Relaxed structures: ReRh on amorphous Al2O3

The learned potential PET-MAD made the oxide and the electrode by melting and quenching. DFT then relaxed the atoms toward forces of 0.1 eV/Å.

A periodic stack of oxide and electrode (Al58O87Re43Rh42), relaxed in r2SCAN:
230
Lattice="10.5 0 0 0 10.5 0 0 0 26.8056" pbc="T T T"
O 7.439 8.198 0.098
Al 9.748 3.113 0.459
O 1.747 5.75 0.562
O 6.795 5.438 0.706
Al 0.102 6.142 0.736
O 1.049 3.021 1.087
O 4.096 1.49 1.19
O 3.969 4.392 1.169
O 8.921 1.706 1.326
O 6.39 2.925 1.385
O 9.681 4.729 1.363
O 2.298 9.356 1.401
O 6.533 0.015 1.513
Al 4.741 10.216 1.505
Al 9.778 0.15 1.634
Al 7.106 8.8 1.779
O 0.087 7.513 1.918
O 5.321 8.437 1.936
Al 7.272 1.525 1.963
Al 4.708 2.949 1.964
Al 2.671 5.337 1.955
O 0.708 0.833 2.299
O 8.789 9.391 2.427
Al 6.798 5.668 2.469
Al 1.636 8.138 2.469
O 2.914 6.971 2.703
O 7.608 7.242 2.681
Al 1.171 2.675 2.821
Al 2.231 0.152 2.918
Al 9.386 4.532 3.108
Al 4.564 7.461 3.186
Al 9.249 7.702 3.195
O 4.001 10.358 3.19
O 1.973 4.429 3.328
O 7.668 4.367 3.315
O 5.282 5.853 3.341
O 7.219 1.564 3.693
O 10.165 3.086 3.703
O 5.104 3.209 3.654
O 2.342 1.76 3.761
O 9.783 6.037 3.797
O 1.378 9.278 3.852
Al 6.893 3.2 4.465
Al 4.622 4.542 4.747
O 4.642 8.363 4.706
O 9.515 0.459 4.859
Al 4.552 10.144 4.871
O 9.639 8.132 4.961
Al 2.106 4.893 5.15
Al 0.112 9.59 5.147
Al 9.886 2.184 5.244
Al 7.702 0.747 5.294
O 3.56 5.947 5.269
Al 2.511 2.006 5.507
O 6.04 0.193 5.613
O 3.249 3.584 5.591
O 6.111 4.335 5.647
Al 9.81 6.372 5.552
O 8.188 2.511 5.683
O 3.234 0.401 5.882
O 0.75 5.489 6.011
O 0.886 2.354 6.074
Al 4.27 7.325 6.099
O 8.443 5.695 6.255
O 0.807 9.817 6.725
O 5.824 6.918 6.816
Al 6.876 5.389 6.871
O 3.193 8.312 6.979
Rh 8.156 9.206 7.147
Al 2.507 9.906 7.27
Rh 0.039 4.099 7.772
Rh 5.955 0.173 7.875
Rh 8.511 1.341 8.235
Re 6.401 7.757 8.628
Re 10.301 9.886 8.623
Rh 6.33 3.503 8.802
Re 9.038 7.654 9.135
Rh 3.673 8.153 9.061
Rh 4.484 5.416 9.237
Re 4.008 0.883 9.256
Re 0.516 2.109 9.256
Re 7.232 5.662 9.568
Rh 1.257 7.401 9.614
Re 7.802 9.877 9.602
Re 8.75 3.328 9.713
Rh 1.898 4.317 9.658
Re 9.991 5.534 9.675
Re 2.001 10.202 9.904
Rh 6.452 1.504 10.339
Re 5.406 9.521 10.339
Re 4.231 3.15 10.44
Re 9.679 0.674 10.906
Re 5.225 7.007 11.011
Re 2.098 2.098 11.227
Re 10.112 8.692 11.19
Re 0.157 3.708 11.543
Rh 7.667 7.833 11.509
Rh 2.9 8.201 11.539
Re 5.986 4.563 11.659
Re 3.368 5.317 11.661
Rh 8.429 5.277 11.793
Rh 4.173 0.696 11.932
Re 0.902 6.176 11.871
Rh 8.228 2.606 12.057
Rh 7.291 10.489 12.271
Rh 1.399 10.361 12.382
Rh 5.31 8.839 12.828
Re 5.827 2.323 12.873
Re 10.458 1.858 13.411
Rh 9.128 7.077 13.475
Re 9.507 9.899 13.502
Rh 6.347 6.592 13.6
Rh 1.963 4.36 13.688
Re 0.922 8.043 13.692
Rh 3.254 6.77 13.809
Rh 2.673 1.606 13.945
Re 3.212 9.454 13.93
Rh 9.844 4.389 13.987
Rh 4.595 4.452 14.004
Re 7.245 4.22 14.09
Rh 7.902 1.395 14.406
Re 5.331 0.479 14.536
Rh 7.247 9.189 14.683
Re 1.012 0.004 15.22
Re 0.712 5.99 15.443
Re 4.958 7.961 15.486
Re 9.724 8.359 15.732
Re 0.584 2.618 15.776
Re 5.898 2.764 15.768
Re 8.422 6.017 15.805
Rh 3.323 2.909 15.998
Rh 2.336 8.139 15.983
Rh 8.622 3.364 16.071
Re 3.089 5.452 16.122
Re 5.856 5.703 16.052
Rh 3.476 0.071 16.175
Re 9.427 0.692 16.442
Re 6.836 0.566 16.686
Re 7.259 7.971 16.986
Re 9.926 5.032 17.616
Re 0.44 9.421 17.625
Rh 1.819 1.248 17.669
Re 1.793 3.961 17.723
Rh 5.283 9.422 17.678
Rh 4.783 4.198 17.793
Rh 4.26 6.927 17.84
Rh 4.773 1.565 17.898
Rh 1.435 6.651 17.986
Rh 7.107 2.706 18.119
Rh 9.897 2.499 18.247
Rh 7.216 5.554 18.21
Re 9.339 7.389 18.243
Rh 2.706 9.227 18.444
Rh 8.346 10.052 18.468
O 2.221 3.578 19.657
O 3.602 7.939 19.873
Al 1.433 1.974 20.115
Al 8.673 3.98 20.239
Al 5.1 8.871 20.243
O 7.091 4.816 20.251
O 10.3 2.927 20.371
O 9.232 7.714 20.383
O 6.751 9.752 20.426
Al 2.32 5.113 20.498
O 6.078 7.345 20.708
O 7.95 2.326 20.762
O 1.51 6.692 20.777
Al 7.614 8.229 20.826
Al 5.714 5.626 20.942
O 0.403 0.642 20.962
Al 6.982 0.887 21.138
O 3.995 5.234 21.076
O 9.6 5.134 21.418
Al 10.347 6.759 21.373
Al 9.512 1.63 21.466
Al 2.883 7.907 21.523
O 2.569 1.52 21.775
O 4.322 9.245 21.847
O 5.551 1.164 22.046
O 8.46 0.293 22.093
O 1.755 4.48 22.211
O 1.659 8.965 22.247
Al 1.459 0.216 22.268
Al 0.07 4.209 22.596
O 7.66 8.201 22.616
Al 4.068 1.827 22.657
O 6.079 5.569 22.775
O 9.991 2.58 22.921
Al 3.292 5.037 22.942
O 3.235 6.871 22.913
O 4.385 3.515 23.102
O 10.44 7.102 23.183
Al 6.488 7.167 23.449
Al 5.031 9.838 23.377
Al 8.253 9.719 23.457
Al 5.965 4.051 23.724
O 7.327 2.938 23.766
Al 0.826 8.607 23.819
O 0.659 10.463 23.853
O 6.663 10.249 24.044
O 4.079 0.722 24.127
O 9.755 4.711 24.145
O 5.152 8.133 24.106
Al 9.107 2.997 24.49
Al 9.332 6.382 24.477
Al 7.043 1.365 24.614
O 9.357 8.848 24.55
O 3.116 5.359 24.715
Al 3.628 7.161 24.69
O 8.772 1.047 24.788
O 7.511 6.583 24.808
O 2.189 8.372 25.13
Al 10.444 0.597 25.368
O 5.645 4.396 25.436
O 0.111 2.463 25.684
O 6.021 1.879 25.892
O 3.31 2.88 25.866
Al 4.341 1.321 25.967
O 8.4 3.487 26.141
Al 3.968 4.728 26.114
O 9.85 6.899 26.137
O 1.692 0.605 26.151
O 4.651 6.647 26.172
Al 6.436 6.737 26.341
Al 9.053 8.517 26.252
Al 1.766 2.346 26.441
Al 2.544 9.586 26.447
O 4.238 10.053 26.532
Al 6.74 3.701 26.647
O 9.911 9.972 26.79

A periodic stack of oxide and electrode (Al58O87Re43Rh42), relaxed in r2SCAN:
230
Lattice="10.5 0 0 0 10.5 0 0 0 27.53" pbc="T T T"
Al 2.703 5.903 0.202
O 6.025 3.414 0.303
O 6.125 5.916 0.325
Al 5.715 1.686 0.439
O 8.86 4.882 0.379
Al 0.235 0.542 0.549
O 3.368 4.168 0.525
O 3.937 1.343 0.559
Al 3.463 10.106 0.715
Al 2.733 2.606 0.93
O 0.986 5.996 0.913
O 1.646 9.895 0.872
Al 7.176 4.656 0.978
Al 5.595 7.536 1.045
Al 1.046 7.972 1.067
O 9.754 8.337 1.282
O 3.959 6.664 1.438
Al 10.029 5.387 1.635
O 4.821 9.352 1.579
O 10.012 1.274 1.953
O 6.199 1.244 2.072
O 6.602 7.709 2.474
O 2.226 2.455 2.621
Al 6.221 9.932 2.633
O 7.232 4.274 2.683
O 9.039 6.383 2.72
O 1.828 7.718 2.689
O 8.02 9.886 2.717
O 0.069 4.166 2.781
Al 0.461 2.447 2.885
Al 3.213 6.545 3.043
Al 8.733 8.217 3.012
Al 6.45 2.691 3.168
Al 8.978 0.685 3.588
O 2.593 5.027 3.633
O 4.864 2.872 3.92
O 7.807 2.023 4.024
Al 7.994 5.522 3.969
O 10.095 9.153 4.045
Al 3.004 3.303 4.159
Al 6.08 7.524 4.184
Al 1.048 8.206 4.157
O 10.437 1.563 4.278
O 4.207 7.328 4.33
O 5.87 9.401 4.305
Al 0.648 4.969 4.408
O 7.939 7.579 4.607
O 6.313 5.769 4.71
O 9.345 4.931 4.969
O 0.867 6.671 5.036
O 1.391 3.502 5.141
O 2.134 9.214 5.072
O 3.223 1.607 5.387
O 8.591 0.265 5.525
Al 4.822 2.325 5.712
Al 3.444 8.168 5.673
Al 10.012 9.845 5.844
Al 7.883 1.955 5.865
Al 0.432 2.179 5.866
Al 5.911 9.956 5.989
O 6.145 1.2 6.067
Al 2.638 0.145 6.218
O 4.465 3.959 6.202
O 7.223 3.621 6.251
Al 5.986 4.927 6.324
O 0.81 0.487 6.394
Al 8.12 7.61 6.415
O 4.197 9.599 6.38
O 9.444 2.742 6.578
O 9.818 8.241 6.612
Al 8.899 4.526 6.692
O 6.837 8.731 6.816
Al 0.656 6.98 6.914
O 2.483 7.361 6.923
O 7.786 5.981 6.977
O 10.411 5.439 7.443
Rh 3.685 2.986 8.221
Rh 1.694 0.493 8.635
Rh 2.795 5.647 8.687
Rh 6.099 5.838 8.656
Re 2.637 8.468 8.657
Rh 6.633 3.064 8.81
Rh 1.189 3.264 8.916
Rh 6.438 8.48 8.918
Rh 9.544 0.521 9.413
Re 6.993 0.604 9.425
Re 0.227 5.731 9.536
Re 0.288 8.622 9.481
Rh 9.089 3.398 9.564
Rh 4.395 10.111 9.802
Re 4.473 7.254 9.858
Re 4.54 4.356 10.061
Rh 8.364 6.288 10.096
Re 8.294 8.867 10.424
Re 2.892 2.029 10.459
Re 5.486 1.996 10.803
Rh 2.045 7.271 10.843
Re 2.067 4.555 11.013
Re 2.028 10.036 11.024
Re 0.282 2.114 11.109
Rh 6.778 4.458 11.072
Re 8.222 1.7 11.482
Rh 9.963 4.547 11.727
Rh 6.323 7.422 11.701
Rh 10.112 7.445 11.73
Re 6.345 10.106 11.735
Re 9.966 10.22 11.861
Rh 3.984 6.018 12.119
Re 4.008 8.678 12.068
Re 3.985 0.71 12.62
Rh 4.242 3.475 12.594
Re 8.263 6.063 12.813
Rh 8.226 8.684 13.005
Re 1.497 0.675 13.247
Re 1.571 3.202 13.213
Rh 1.479 5.888 13.205
Rh 7.859 3.623 13.254
Re 1.462 8.497 13.279
Re 6.194 1.694 13.48
Rh 9.672 1.799 13.702
Rh 5.956 5.597 13.739
Rh 5.397 9.412 14.185
Re 10.151 4.396 14.422
Re 3.579 7.471 14.399
Re 9.906 7.128 14.456
Re 7.68 0.067 14.626
Re 3.507 4.914 14.618
Rh 10.126 9.836 14.607
Re 3.443 2.183 14.826
Re 3.081 10.021 15.007
Rh 7.165 7.65 15.196
Rh 5.559 3.503 15.503
Re 7.954 2.57 15.613
Re 7.942 5.261 15.63
Rh 1.009 1.165 15.856
Rh 1.48 8.211 16.027
Rh 5.394 0.939 16.087
Re 1.621 3.785 16.13
Re 5.427 5.91 16.321
Re 4.719 8.298 16.576
Re 10.495 5.777 16.662
Re 2.707 6.109 16.731
Re 9.384 8.354 16.75
Re 9.163 0.54 16.849
Re 7.017 9.55 16.865
Re 9.775 3.253 17.116
Re 3.011 0.317 17.361
Rh 3.717 2.743 17.411
Re 7.147 4.095 17.698
Rh 7.442 6.905 17.742
Rh 0.674 9.941 17.947
Rh 7.179 1.466 18.024
Re 1.332 2.107 18.227
Rh 2.985 8.384 18.377
Rh 4.296 5.602 18.536
Rh 0.476 7.392 18.547
Rh 5.177 10.209 18.461
Rh 1.571 4.766 18.63
Rh 9.303 5.2 18.77
Rh 8.489 9.623 18.884
Rh 5.434 3.231 19.144
O 0.592 2.039 20.088
O 3.348 8.406 20.405
Al 10.02 0.67 20.591
O 6.375 6.746 20.648
O 1.606 4.662 20.823
Al 4.725 7.434 20.921
O 8.595 10.115 20.933
Al 0.334 6 21.017
Al 5.889 4.931 21.082
O 0.452 9.69 21.073
O 5.821 3.146 21.182
O 4.239 5.656 21.346
Al 1.923 8.829 21.296
O 9.385 7.037 21.472
Al 0.511 3.151 21.561
Al 7.666 6.817 21.858
O 1.49 7.211 21.948
Al 9.423 8.836 21.86
Al 3.025 4.419 21.988
O 9.682 1.844 22.066
O 5.08 8.719 22.19
O 2.074 2.846 22.368
O 6.746 0.678 22.459
O 10.304 4.632 22.464
O 6.951 5.367 22.614
Al 5.617 2.131 22.665
O 7.782 8.334 22.731
O 2.366 9.768 22.79
Al 6.538 9.501 22.912
Al 8.23 1.507 23.078
O 4.327 3.467 23.176
O 4.268 0.925 23.339
Al 4.054 9.542 23.425
O 10.171 9.163 23.463
O 7.085 2.808 23.591
O 2.741 5.308 23.562
Al 2.067 6.883 23.567
Al 3.011 2.127 23.663
Al 1.024 10.232 23.878
Al 7.006 4.455 24.138
Al 10.228 5.045 24.147
O 3.241 8.005 24.339
O 0.509 6.633 24.447
O 8.627 0.672 24.541
O 1.454 1.319 24.467
O 5.656 9.455 24.495
Al 3.887 4.541 24.699
O 8.573 4.895 24.895
Al 10.247 8.181 24.939
O 3.011 3.061 25.277
O 5.633 4.551 25.281
O 1.148 9.267 25.413
O 0.285 3.937 25.514
Al 1.394 2.566 25.737
Al 2.681 8.543 25.91
O 9.079 7.835 26.083
Al 8.237 1 26.167
O 3.647 5.658 26.191
Al 5.766 9.617 26.218
Al 9.183 4.056 26.359
O 3.985 9.538 26.601
O 6.469 0.704 26.686
O 8.588 2.545 26.747
Al 4.998 4.745 27.031
O 9.279 10.418 27.184
O 2.181 7.609 27.25
O 1.289 1.983 27.432
O 6.73 8.6 27.376
Al 8.618 8.736 27.444

A periodic stack of oxide and electrode (Al58O87Re43Rh42), relaxed in r2SCAN:
230
Lattice="10.5 0 0 0 10.5 0 0 0 27.8407" pbc="T T T"
O 4.823 2.551 0.054
O 7.012 4.222 0.145
O 4.193 5.489 0.121
O 6.188 0.013 0.216
O 10.486 7.558 0.168
Al 6.067 8.82 0.439
Al 5.345 4.194 0.485
O 0.699 1.798 0.597
Al 0.837 3.583 0.778
O 7.79 8.293 0.789
Al 5.923 1.448 1.061
Al 2.663 5.439 1.061
O 4.611 8.557 1.343
O 0.823 9.695 1.26
Al 8.122 3.716 1.369
O 2.426 3.775 1.631
O 9.864 4.059 1.63
O 7.612 1.967 1.661
Al 1.051 0.75 2.039
O 1.909 6.728 1.97
Al 0.571 7.98 1.953
O 5.021 4.241 2.247
O 4.976 1.61 2.571
O 9.515 7.053 2.613
Al 7.926 7.885 2.598
Al 3.619 2.976 2.702
O 7.794 4.811 2.709
O 6.306 7.085 2.684
Al 8.341 0.844 2.847
O 2.55 1.244 2.789
Al 4.735 7.975 2.947
O 10.114 0.899 3.038
Al 6.153 5.335 3.067
O 7.814 9.642 3.13
Al 9.578 5.287 3.235
Al 3.995 0.52 3.564
O 3.816 6.698 3.735
O 1.106 8.197 3.837
O 0.808 5.158 3.862
Al 1.987 6.572 3.862
O 4.563 9.412 4.039
O 3.203 3.694 4.293
O 8.147 1.428 4.49
Al 10.145 1.083 4.846
O 5.94 5.431 4.778
O 7.802 7.673 4.827
O 0.1 2.791 5.044
O 8.829 5.08 4.966
Al 7.877 9.4 4.958
O 3.975 1.303 5.124
Al 1.529 3.993 5.188
Al 0.583 9.044 5.334
O 1.25 0.233 5.381
O 9.502 9.899 5.364
Al 4.327 6.145 5.507
Al 7.44 6.09 5.483
O 2.44 6.018 5.62
Al 4.069 3.051 5.759
Al 7.164 1.572 5.949
Al 4.944 9.305 5.887
O 6.579 10.261 5.881
Al 9.506 3.825 6.033
O 5.034 7.609 6.163
Al 2.633 0.865 6.289
O 5.821 2.707 6.256
O 2.409 2.714 6.475
O 0.449 4.737 6.617
O 0.728 7.926 6.644
O 8.46 2.559 6.711
O 4.387 4.673 6.665
O 3.593 9.949 6.82
Al 1.305 6.296 6.998
O 7.192 5.396 7.1
Al 5.896 4.196 7.52
Rh 5.342 1.82 8.299
Rh 1.803 2.107 8.549
Rh 8.032 2.753 8.767
Rh 1.217 8.508 8.793
Re 8.025 5.63 8.922
Rh 3.361 10.302 8.892
Rh 3.618 4.242 9.039
Rh 10.328 4.524 8.968
Rh 3.885 7.751 9.339
Re 9.521 7.436 9.435
Rh 7.089 8.362 9.365
Re 1.909 6.156 9.592
Rh 9.125 10.315 9.716
Rh 5.712 5.832 9.854
Re 10.307 2.232 10.218
Re 1.32 0.193 10.337
Rh 5.653 0.163 10.271
Re 3.558 1.93 10.334
Re 5.844 3.26 10.319
Rh 1.823 3.862 10.865
Re 8.501 4.126 10.939
Re 7.807 1.647 11.081
Re 10.467 5.874 11.291
Re 7.696 6.771 11.317
Re 2.18 7.963 11.366
Re 5.303 8.121 11.386
Rh 3.72 5.754 11.477
Rh 10.239 8.652 11.478
Re 7.435 9.545 11.694
Re 3.607 10.081 11.805
Rh 9.852 0.591 12.18
Re 1.784 1.643 12.427
Re 6.244 4.618 12.488
Rh 5.795 1.663 12.618
Re 3.795 3.309 12.624
Rh 10.422 3.483 12.666
Re 1.797 5.319 13.066
Re 7.979 2.979 13.421
Re 8.743 5.563 13.448
Re 8.629 8.185 13.534
Rh 1.528 9.756 13.475
Re 6.197 7.055 13.623
Re 3.455 7.822 13.648
Re 0.535 7.37 13.736
Rh 5.482 9.655 13.74
Rh 7.906 0.294 14.023
Rh 3.613 0.936 14.104
Re 4.296 5.418 14.337
Rh 10.391 1.522 14.461
Rh 2.285 3.149 14.768
Re 5.222 2.981 14.861
Re 6.928 4.856 15.185
Re 10.36 4.116 15.264
Rh 10.064 9.357 15.364
Re 1.821 5.821 15.546
Re 7.185 8.749 15.535
Rh 7.908 2.329 15.791
Rh 9.473 6.668 15.814
Re 2.013 8.469 15.779
Re 1.699 0.647 15.952
Re 4.816 7.82 15.977
Re 6.026 0.514 16.09
Re 3.888 1.91 16.807
Re 4.402 5.313 16.815
Rh 8.517 0.109 17.116
Re 10.317 2.184 17.061
Re 6.913 6.564 17.115
Rh 8.511 4.478 17.193
Rh 3.636 9.847 17.246
Rh 1.825 3.986 17.381
Re 6.119 3.218 17.462
Re 8.904 8.267 17.75
Re 0.175 5.788 17.843
Rh 2.454 6.976 17.774
Rh 0.673 9.718 17.758
Rh 6.405 9.199 17.92
Rh 1.918 1.508 18.384
Rh 5.494 1.067 18.637
Rh 8.14 2.184 18.569
Rh 4.826 7.265 18.709
Rh 3.937 3.495 18.837
Re 6.031 5.125 18.945
Rh 10.395 3.67 19.101
Rh 8.551 6.183 19.216
Rh 0.214 7.606 19.368
O 4.179 7.96 20.631
O 5.619 0.238 20.708
O 9.15 3.256 20.824
Al 7.691 4.226 20.89
O 2.37 5.333 20.939
O 1.414 7.953 21.078
Al 2.88 6.934 21.244
Al 4.516 9.536 21.352
O 1.103 2.542 21.479
O 2.892 10.411 21.473
O 6.417 3.046 21.553
O 0.062 0.197 21.696
Al 6.603 1.268 21.719
Al 9.053 6.922 21.715
Al 1.366 9.534 21.74
O 3.502 2.865 21.752
Al 9.895 2.031 21.898
Al 2.036 3.996 21.895
O 8.301 1.023 21.96
Al 2.439 1.491 22.079
O 8.474 8.497 22.083
O 7.921 5.551 22.16
Al 4.932 3.659 22.313
O 5.141 5.366 22.358
Al 9.062 10.022 22.482
O 4.909 9.091 23.035
O 2.891 7.08 23.075
O 10.148 6.631 23.192
O 5.955 1.066 23.343
Al 6.591 5.483 23.326
O 1.191 9.104 23.457
O 9.998 2.695 23.614
O 1.882 1.198 23.739
O 1.949 4.107 23.705
Al 1.228 7.368 23.657
Al 4.383 7.548 23.957
O 4.693 3.41 24.094
O 7.098 3.942 24.153
O 6.189 6.967 24.225
O 9.444 10.294 24.206
Al 5.307 10.218 24.455
Al 6.088 2.349 24.623
Al 1.171 2.632 24.628
Al 0.721 10.465 24.561
Al 8.693 3.308 24.679
Al 3.369 4.33 24.804
Al 9.695 6.255 24.929
O 3.944 5.987 25.237
O 6.916 9.629 25.193
O 0.855 6.782 25.323
O 4.099 8.902 25.298
O 7.769 1.889 25.369
O 9.461 4.65 25.443
Al 8.347 0.217 25.542
O 4.958 1.174 25.528
Al 6.942 7.887 25.495
O 0.413 1.442 25.758
O 2.697 3.06 25.897
O 8.626 7.464 25.867
O 1.17 9.54 26.04
Al 2.847 9.304 26.523
Al 3.742 1.779 26.647
Al 4.285 6.8 26.777
O 5.852 7.634 26.891
Al 1.185 6.767 27.028
O 9.276 10.14 26.985
Al 0.619 0.379 27.221
O 2.84 0.409 27.248
O 2.754 7.619 27.181
Al 9.088 8.411 27.42
O 1.367 5.115 27.679

A periodic stack of oxide and electrode (Al58O87Re43Rh42), relaxed in r2SCAN:
230
Lattice="10.5 0 0 0 10.5 0 0 0 27.588" pbc="T T T"
Al 3.575 1.425 0.127
O 4.459 2.953 0.072
O 5.523 7.705 0.316
Al 9.261 5.472 0.356
O 4.953 0.161 0.473
Al 2.022 5.792 0.538
O 8.718 3.768 0.6
Al 4.311 9.009 0.641
Al 9.671 9.871 0.562
Al 6.005 3.432 0.71
O 8.016 6.507 0.801
Al 6.651 0.292 0.872
O 7.012 1.997 0.923
O 9.709 1.046 1.017
O 0.336 5.384 1.093
O 0.996 9.68 1.159
O 2.393 7.389 1.322
Al 6.461 6.6 1.446
Al 1.089 1.126 1.537
O 5.621 4.972 1.641
Al 8.779 2.381 1.746
O 9.362 8.785 1.882
O 2.928 1.552 1.978
O 2.51 4.823 2.149
O 0.278 2.744 2.422
O 4.004 9.185 2.406
O 6.764 9.984 2.485
Al 0.777 4.462 2.574
Al 4.163 5.041 2.765
Al 2.994 7.809 2.913
O 6.85 7.393 3.003
Al 8 8.749 2.963
Al 0.232 9.22 3.062
O 0.715 0.409 3.281
O 7.99 2.396 3.287
O 4.287 6.688 3.351
Al 3.589 2.2 3.491
Al 5.226 9.955 3.479
O 5.059 1.184 3.816
O 4.469 3.734 3.889
O 1.525 8.168 3.868
O 10.434 4.785 4.024
Al 0.526 1.954 4.076
O 9.281 8.894 4.203
Al 6.779 1.781 4.36
O 2.127 2.685 4.478
Al 5.823 7.236 4.467
O 5.21 8.851 4.818
O 7.398 0.362 5.16
O 5.827 5.717 5.285
O 2.228 5.83 5.325
O 10.13 1.706 5.516
Al 1.383 7.312 5.492
O 6.444 2.86 5.735
Al 2.169 4.118 5.672
Al 5.171 4.132 5.675
Al 9.948 5.069 5.66
O 7.428 7.517 5.713
Al 9.021 8.198 5.787
O 10.184 6.853 5.86
Al 8.81 0.67 6.064
O 8.38 4.768 6.419
O 0.594 3.942 6.524
O 3.663 3.872 6.538
Al 7.043 6.063 6.704
O 9.497 9.655 6.69
O 1.559 8.559 6.769
Rh 5.658 9.217 6.956
Al 0.044 2.413 7.339
Al 7.474 3.375 7.256
O 8.68 1.904 7.423
O 6.08 4.629 7.388
O 1.119 0.991 7.593
Al 0.517 9.809 7.625
Rh 6.135 1.201 7.796
Rh 3.223 5.496 8.099
Rh 3.735 0.176 8.312
Re 4.695 7.848 8.541
Re 2.164 7.907 8.626
Rh 4.523 3.001 8.818
Re 5.575 5.564 9.107
Rh 7.498 7.428 9.158
Re 0.949 5.75 9.306
Re 8.042 0.949 9.542
Rh 9.057 5.058 9.545
Re 1.697 0.895 9.729
Re 5.829 10.257 9.753
Rh 7.071 3.28 9.861
Re 10.463 2.825 10.108
Re 2.334 3.824 10.169
Re 10.332 9.512 10.153
Re 3.361 9.226 10.457
Re 4.012 1.445 10.725
Re 3.442 6.252 10.737
Re 9.175 7.105 11.023
Re 5.539 7.861 10.971
Re 1.181 7.605 11.07
Re 7.91 9.418 11.143
Re 4.788 4.042 11.187
Rh 6.998 5.636 11.241
Re 0.335 5.074 11.63
Re 9.628 0.991 11.769
Re 6.931 1.458 11.886
Rh 8.792 3.472 11.943
Re 1.779 2.092 12.148
Re 1.62 10.041 12.146
Rh 5.282 10.099 12.435
Rh 2.706 4.554 12.818
Rh 9.977 8.828 12.825
Rh 5.084 6.119 12.924
Rh 3.1 7.96 12.876
Re 7.289 7.631 12.97
Re 6.547 3.815 13.097
Re 4.385 2.348 13.166
Rh 8.812 5.667 13.279
Rh 0.269 3.578 13.726
Re 0.795 6.531 13.804
Re 7.888 9.986 13.894
Re 3.403 0.152 14.093
Re 0.504 0.904 14.149
Rh 8.626 2.025 14.185
Rh 5.295 8.371 14.521
Rh 6.149 1.133 14.62
Rh 1.351 8.97 14.684
Re 2.426 2.439 14.828
Rh 4.475 4.644 15.065
Re 9.017 7.89 15.061
Re 6.924 6.306 15.222
Re 3.125 6.976 15.227
Re 1.704 4.866 15.538
Rh 6.951 3.637 15.553
Rh 9.567 5.13 15.679
Rh 9.497 10.457 16.001
Re 10.337 2.709 16.212
Re 7.037 9.506 16.336
Rh 4.428 10.157 16.308
Rh 4.571 2.393 16.375
Rh 1.645 0.338 16.512
Rh 0.686 7.139 16.53
Re 7.692 1.552 16.845
Re 5.165 7.029 16.858
Re 2.782 8.534 17.134
Rh 2.194 2.691 17.439
Re 5.709 4.624 17.427
Re 8.03 6.31 17.413
Rh 3.23 5.437 17.463
Rh 9.014 8.466 17.661
Rh 8.609 3.925 17.802
Rh 0.64 4.737 17.87
Re 5.495 0.95 18.232
Rh 10.041 1.404 18.235
Rh 0.835 9.192 18.414
Rh 5.225 8.89 18.51
Rh 3.158 0.453 18.729
Rh 7.696 10.444 18.834
Rh 4.357 3.182 18.867
Rh 6.306 6.344 19.118
Rh 7.054 2.539 19.208
Al 9.095 7.163 19.921
O 1.079 4.632 20.028
Al 9.765 4.11 20.07
O 0.086 8.142 20.154
O 0.046 2.45 20.567
Al 1.859 2.85 20.71
O 3.514 3.975 20.665
O 2.471 1.143 20.75
O 9.091 5.608 20.833
O 8.542 0.27 20.935
O 8.038 7.976 21.104
O 8.235 3.355 21.189
O 6.28 5.914 21.236
Al 2.122 5.295 21.345
Al 9.115 1.832 21.372
Al 4.842 4.843 21.524
Al 0.93 8.328 21.637
Al 7.691 4.911 21.866
O 2.528 9.023 21.893
Al 8.658 9.386 21.945
O 3.619 6.117 21.969
Al 3.079 0.363 22.213
O 1.14 6.626 22.181
O 1.693 3.813 22.334
Al 6.83 7.428 22.309
O 5.803 3.751 22.548
O 5.277 8.08 22.743
O 10.29 9.221 22.7
Al 3.561 7.764 22.775
O 3.472 1.988 23.011
O 9.316 1.772 23.141
O 7.373 9.183 23.137
O 7.655 6.106 23.287
O 4.054 10.129 23.511
Al 5.104 2.475 23.595
Al 0.635 5.939 23.733
Al 5.756 9.649 23.724
O 9.842 4.728 23.808
Al 2.549 3.453 23.883
O 6.365 1.132 23.963
Al 10.043 3.037 24.203
Al 8.121 1.13 24.332
O 2.08 5.215 24.443
O 10.147 7.295 24.466
O 2.988 7.832 24.475
Al 10.479 9.153 24.53
O 1.172 2.531 24.74
Al 8.671 6.27 24.747
O 4.179 3.5 24.781
O 1.427 10.097 24.948
O 8.925 10.145 24.924
Al 3.449 9.581 25.229
O 8.673 2.53 25.366
O 5.342 9.065 25.393
O 4.798 6.135 25.63
Al 2.893 6.351 25.587
Al 1.77 1.167 25.733
O 7.563 7.503 25.651
O 3.495 0.851 25.902
Al 5.797 7.492 26.071
O 8.967 5.228 26.173
Al 8.381 8.969 26.152
Al 4.586 4.338 26.287
Al 8.104 3.718 26.505
O 6.408 4.084 26.662
O 1.502 6.87 26.673
O 10.124 8.868 26.705
O 3.111 5.062 26.972
O 3.087 9.006 26.968
O 1.681 1.514 27.452
O 7.842 9.909 27.506
Al 1.504 8.405 27.552
